Relaxed surfaces of HfScNb2C4 (P2/m)

Miller indices refer to the conventional cell with roughly a = 5.6 Å, b = 3.2 Å, c = 5.6 Å, beta = 109.5°. A slab's termination, or an adsorbate's site, needn't be the most stable one. Unless it was free, the lattice is the bulk crystal's, which may come from another functional.

A (111) slab with CO added as an adsorbate (17 C, 4 Hf, 8 Nb, 1 O and 4 Sc atoms), relaxed in RPBE with the first 16 atoms held:
34
Lattice="6.4543 0 0 0.0054 6.4925 0 0 0 21.9512" pbc="T T F"
C 0.02 6.413 6.25
C 3.22 6.402 6.228
Sc 4.84 1.607 6.283
C 0.016 3.288 6.31
C 3.223 3.29 6.292
Hf 1.621 1.605 6.359
Nb 1.623 4.86 6.446
Nb 4.83 4.858 6.457
C 1.609 4.827 8.522
C 4.846 4.836 8.539
Sc 3.23 0.018 8.613
Hf 6.449 0.023 8.608
C 1.611 1.659 8.576
C 4.85 1.673 8.607
Nb 3.239 3.215 8.611
Nb 6.448 3.218 8.589
Nb 1.604 1.682 10.839
Nb 4.853 1.673 10.823
Sc 1.612 4.869 10.801
Hf 4.852 4.859 10.842
C 0.003 0.046 10.914
C 3.228 0.054 10.936
C 0.01 3.236 10.867
C 3.222 3.247 10.887
Nb 3.293 0.091 12.981
Nb 6.373 0.113 12.982
Hf 3.274 3.215 13.086
Sc 6.431 3.233 13.15
C 1.63 1.593 13.174
C 4.832 1.594 13.179
C 4.833 5.001 13.195
C 1.64 4.943 13.602
C 1.573 4.935 14.925
O 1.508 4.911 16.111

A (111) slab (16 C, 4 Hf, 8 Nb and 4 Sc atoms), relaxed in RPBE with the first 16 atoms held:
32
Lattice="6.4543 0 0 0.0054 6.4925 0 0 0 21.9512" pbc="T T F"
C 0.02 6.413 6.25
C 3.22 6.402 6.228
Sc 4.84 1.607 6.283
C 0.016 3.288 6.31
C 3.223 3.29 6.292
Hf 1.621 1.605 6.359
Nb 1.623 4.86 6.446
Nb 4.83 4.858 6.457
C 1.609 4.827 8.522
C 4.846 4.836 8.539
Sc 3.23 0.018 8.613
Hf 6.449 0.023 8.608
C 1.611 1.659 8.576
C 4.85 1.673 8.607
Nb 3.239 3.215 8.611
Nb 6.448 3.218 8.589
Nb 1.606 1.673 10.843
C 6.45 3.215 10.841
Sc 1.615 4.87 10.838
Hf 4.85 4.866 10.844
C -0.001 0.053 10.91
C 3.234 0.06 10.927
Nb 4.853 1.672 10.863
C 3.234 3.229 10.872
Nb 0.014 0.026 12.993
Nb 3.22 0.025 13.002
C 4.83 1.598 13.138
Hf 3.224 3.282 13.092
C 1.623 1.596 13.151
Sc 0.005 3.28 13.168
C 1.631 4.977 13.224
C 4.831 4.966 13.197
